Relaxed structures: Fd-3m Ag2MoO4(110) on P-4m2 InGaSb2(100) [zincblende (110)]

1 cell of Ag2MoO4(110) on 2 of InGaSb2(100), with [1-10] along [001]; the film is strained by −2.2% and −3.8% in the plane and +4.9% along its normal. The learned potential PET-MAD placed the film on the substrate, for up to three pairs of terminations. DFT then relaxed up to 6 Å on each side of the interface, with the rest of the substrate held and the rest of the film rigid, and the same atoms of each slab alone.

The interface (24 Ag, 10 Ga, 10 In, 12 Mo, 48 O and 20 Sb atoms), relaxed in r2SCAN+rVV10:
124
Lattice="0 6.3882 0 -8.8893 0 0 0 0 56" pbc="T T F"
Sb -6.674 4.46 6.861
Sb -2.229 4.46 6.861
In -4.452 5.939 7.611
In -0.007 5.939 7.611
Ga -6.662 3.246 9.243
Ga -2.217 3.246 9.243
Sb -8.886 1.752 9.303
Sb -4.441 1.752 9.303
In -4.445 0 11.52
In 0 0 11.52
Sb -6.667 4.681 11.52
Sb -2.222 4.681 11.52
Sb -4.445 1.708 13.743
Sb 0 1.708 13.743
Ga -6.667 3.194 13.743
Ga -2.222 3.194 13.743
In -4.445 0 15.965
In 0 0 15.965
Sb -6.667 4.681 15.965
Sb -2.222 4.681 15.965
Sb -4.445 1.708 18.187
Sb 0 1.708 18.187
Ga -6.667 3.194 18.187
Ga -2.222 3.194 18.187
In -4.445 0 20.41
In 0 0 20.41
Sb -6.667 4.681 20.41
Sb -2.222 4.681 20.41
Ga -2.239 3.136 22.56
Ga -6.696 3.199 22.63
Sb -4.482 1.679 22.693
Sb -0.003 1.676 22.686
Sb -2.19 4.718 24.669
Sb -6.712 4.642 24.879
In -4.474 6.315 24.945
In -8.876 0.049 25.009
Ga -2.242 3.191 26.791
Sb -4.592 1.905 26.998
Ga -6.961 3.348 27.221
Sb -0.116 1.679 27.341
O -2.4 4.603 28.042
O -4.19 1.002 28.775
Ag -6.385 4.884 29.005
Ag -8.487 0.394 29.599
Mo -2.59 4.62 29.838
Ag -8.297 3.198 30.098
O -4.201 5.184 30.327
O -2.326 3.003 30.432
Mo -4.935 1.085 30.473
O -1.383 5.682 30.532
O -6.417 0.109 30.609
O -5.593 2.692 30.558
Ag -1.517 1.34 31.773
O -3.906 0.976 31.919
Ag -5.915 4.457 32.026
O -8.195 1.414 32.223
O -8.373 4.327 32.204
Mo -7.19 1.277 33.65
Ag -3.871 2.882 33.57
O -1.675 3.08 33.635
Mo -0.547 4.469 33.604
O -1.49 5.977 33.559
O -6.248 6.154 33.613
O -6.075 2.677 33.7
Ag -3.86 5.89 33.715
O -8.203 1.263 35.104
O -8.478 4.472 35.104
Ag -1.677 1.27 35.337
Ag -6.118 4.464 35.338
O -4.037 1.278 35.573
O -3.761 4.461 35.575
Mo -5.017 1.253 37.054
O -6.027 2.705 37.053
Ag -8.344 2.867 37.052
O -1.768 3.029 37.051
Mo -2.777 4.483 37.053
O -1.741 5.936 37.053
Ag -8.343 6.063 37.053
O -6.055 6.19 37.056
O -4.033 1.278 38.532
O -3.758 4.457 38.532
Ag -1.673 1.27 38.766
Ag -6.121 4.464 38.765
O -8.205 1.267 39.003
O -8.482 4.472 39.001
Mo -7.222 1.289 40.481
O -6.186 2.742 40.481
Ag -3.898 2.869 40.481
O -1.61 2.996 40.484
Mo -0.572 4.447 40.482
O -1.583 5.899 40.482
Ag -3.899 6.061 40.48
O -6.213 6.223 40.479
O -8.203 1.263 41.961
O -8.478 4.472 41.96
Ag -1.677 1.27 42.193
Ag -6.118 4.464 42.195
O -4.037 1.278 42.429
O -3.761 4.461 42.431
O -1.703 2.995 43.848
O -1.709 5.941 43.848
Mo -5.022 1.272 43.895
O -6.065 2.722 43.946
Mo -2.713 4.465 43.87
O -6.058 6.209 43.943
Ag -8.331 2.836 44.006
Ag -8.327 6.062 43.994
O -3.926 1.274 45.273
O -3.7 4.465 45.323
Ag -6.447 4.457 45.629
Ag -1.632 1.268 45.657
O -0.193 4.463 45.871
O -8.325 1.269 46.249
O -6.002 2.725 47.152
O -6.005 6.192 47.15
Ag -3.889 2.863 47.297
Ag -3.893 6.058 47.295
Mo -6.991 1.266 47.43
Mo -0.838 4.473 47.518
O -1.839 2.987 47.837
O -1.838 5.966 47.815
O -8.405 4.482 48.585
Ag -0.887 1.278 48.966
O -7.592 1.27 49.067

The strained slab of Fd-3m Ag2MoO4(110) alone (24 Ag, 12 Mo and 48 O atoms), relaxed in r2SCAN+rVV10:
84
Lattice="0 6.3882 0 -8.8893 0 0 0 0 33.6" pbc="T T F"
O -3.146 4.468 6.495
Ag -5.351 4.477 6.572
O -3.954 1.287 6.988
O -6.278 6.189 7.748
O -6.278 2.769 7.762
Mo -5.269 1.283 8.067
Mo -2.562 4.465 8.139
Ag -8.348 2.86 8.299
Ag -8.343 6.074 8.3
O -1.582 3.001 8.432
O -1.578 5.927 8.432
O -3.901 4.468 9.319
O -4.613 1.276 9.714
Ag -6.08 4.468 9.914
Ag -1.977 1.272 9.959
O -8.168 1.274 10.237
O -8.369 4.468 10.283
Ag -3.899 2.873 11.587
O -1.617 3.014 11.625
O -1.623 5.918 11.619
Ag -3.901 6.049 11.579
Mo -7.178 1.274 11.695
O -6.181 2.752 11.723
Mo -0.582 4.468 11.666
O -6.175 6.187 11.718
O -8.217 1.266 13.136
O -8.492 4.476 13.136
Ag -1.691 1.273 13.369
Ag -6.133 4.468 13.37
O -4.052 1.282 13.605
O -3.775 4.465 13.607
Mo -5.031 1.256 15.086
O -6.042 2.709 15.086
Ag -8.359 2.871 15.084
O -1.783 3.033 15.083
Mo -2.791 4.487 15.085
O -1.756 5.94 15.085
Ag -8.357 6.066 15.085
O -6.069 6.194 15.088
O -4.048 1.282 16.564
O -3.773 4.46 16.565
Ag -1.688 1.273 16.799
Ag -6.136 4.467 16.797
O -8.22 1.271 17.035
O -8.496 4.476 17.033
Mo -7.236 1.293 18.513
O -6.2 2.746 18.513
Ag -3.913 2.872 18.513
O -1.625 3 18.516
Mo -0.587 4.451 18.514
O -1.597 5.903 18.514
Ag -3.914 6.065 18.512
O -6.227 6.227 18.512
O -8.217 1.266 19.993
O -8.492 4.476 19.992
Ag -1.691 1.273 20.226
Ag -6.133 4.468 20.227
O -4.052 1.282 20.462
O -3.775 4.465 20.464
Mo -5.036 1.276 21.927
O -1.718 2.998 21.88
Mo -2.728 4.469 21.902
O -1.724 5.945 21.88
O -6.079 2.725 21.978
Ag -8.345 2.84 22.038
Ag -8.341 6.066 22.026
O -6.072 6.213 21.975
O -3.94 1.278 23.306
O -3.714 4.468 23.355
Ag -1.646 1.271 23.69
Ag -6.462 4.461 23.661
O -0.207 4.467 23.904
O -8.34 1.273 24.281
O -6.016 2.729 25.184
O -6.019 6.195 25.183
Ag -3.903 2.866 25.329
Ag -3.908 6.061 25.328
Mo -7.005 1.269 25.462
Mo -0.852 4.477 25.55
O -1.853 5.969 25.847
O -1.854 2.991 25.869
O -8.42 4.485 26.617
Ag -0.901 1.282 26.998
O -7.607 1.273 27.099

The interface (24 Ag, 10 Ga, 10 In, 12 Mo, 48 O and 20 Sb atoms), relaxed in r2SCAN+rVV10:
124
Lattice="0 6.3882 0 -8.8893 0 0 0 0 56" pbc="T T F"
Sb -4.447 1.559 6.797
Sb -0.003 1.559 6.797
Ga -6.67 2.757 7.657
Ga -2.225 2.757 7.657
In -8.887 0.079 9.23
In -4.442 0.079 9.23
Sb -6.668 4.736 9.39
Sb -2.223 4.736 9.39
Sb -4.445 1.708 11.557
Sb 0 1.708 11.557
Ga -6.667 3.194 11.557
Ga -2.222 3.194 11.557
In -4.445 0 13.78
In 0 0 13.78
Sb -6.667 4.681 13.78
Sb -2.222 4.681 13.78
Sb -4.445 1.708 16.002
Sb 0 1.708 16.002
Ga -6.667 3.194 16.002
Ga -2.222 3.194 16.002
In -4.445 0 18.224
In 0 0 18.224
Sb -6.667 4.681 18.224
Sb -2.222 4.681 18.224
Sb -4.445 1.708 20.447
Sb 0 1.708 20.447
Ga -6.667 3.194 20.447
Ga -2.222 3.194 20.447
Sb -6.692 4.712 22.618
Sb -2.189 4.708 22.629
In -4.436 6.366 22.678
In -8.887 0.105 22.784
Ga -6.571 3.162 24.764
Ga -2.323 3.223 24.821
Sb -4.443 1.593 24.983
Sb -0.02 1.836 25.053
Sb -6.361 4.935 26.737
Sb -2.378 4.71 27.017
In -8.862 6.117 26.955
In -4.254 0.485 27.67
O -6.922 3.613 28.194
Ag -2.288 2.496 28.531
O -8.28 0.037 29.002
Ag -3.557 4.688 29.659
Mo -6.842 3.731 30.032
Ag -4.081 1.344 30.247
O -1.099 1.827 30.331
O -5.623 4.942 30.419
Mo -0.354 0.227 30.518
O -1.732 5.541 30.631
O -6.35 2.186 30.665
O -8.32 4.228 30.837
Ag -1.455 3.468 31.98
Ag -6.026 0.228 32.061
O -8.345 0.32 32.055
O -3.708 0.333 32.304
O -3.864 3.355 32.267
Mo -2.655 0.267 33.714
O -1.615 1.714 33.708
Mo -4.884 3.419 33.701
Ag -8.254 4.946 33.73
O -5.93 4.867 33.688
O -1.667 5.17 33.7
Ag -8.246 1.99 33.751
O -5.955 1.995 33.757
O -3.635 0.266 35.19
O -3.91 3.444 35.19
Ag -5.998 0.259 35.423
Ag -1.55 3.452 35.424
O -8.358 0.25 35.659
O -8.082 3.455 35.661
Mo -0.448 0.275 37.14
O -1.486 1.726 37.142
Ag -3.774 1.854 37.139
O -6.062 1.98 37.139
Mo -7.098 3.433 37.139
O -6.089 4.887 37.137
Ag -3.776 5.049 37.138
O -1.459 5.211 37.14
O -8.354 0.25 38.618
O -8.079 3.46 38.619
Ag -5.995 0.258 38.853
Ag -1.553 3.453 38.851
O -3.637 0.261 39.089
O -3.913 3.444 39.087
Mo -2.653 0.239 40.567
O -1.645 1.693 40.566
Ag -8.22 1.855 40.566
O -5.904 2.017 40.568
Mo -4.893 3.469 40.568
O -5.931 4.92 40.57
Ag -8.219 5.048 40.567
O -1.617 5.174 40.567
O -3.635 0.266 42.047
O -3.91 3.444 42.046
Ag -5.998 0.259 42.279
Ag -1.55 3.452 42.281
O -8.358 0.25 42.516
O -8.082 3.455 42.518
O -6.03 1.975 43.934
O -6.024 4.922 43.934
Mo -0.453 0.256 43.981
O -1.49 1.707 44.029
Mo -7.035 3.451 43.956
O -1.496 5.195 44.032
Ag -3.758 1.854 44.08
Ag -3.763 5.08 44.092
O -8.247 0.254 45.36
O -8.021 3.452 45.409
Ag -5.953 0.261 45.744
Ag -1.879 3.459 45.715
O -4.514 3.453 45.957
O -3.757 0.259 46.335
O -1.436 1.725 47.236
O -1.433 5.191 47.238
Ag -8.214 1.859 47.382
Ag -8.21 5.054 47.383
Mo -2.422 0.263 47.516
Mo -5.159 3.443 47.604
O -6.16 1.951 47.901
O -6.16 4.929 47.923
O -3.837 3.435 48.671
Ag -5.208 0.25 49.052
O -3.024 0.259 49.153
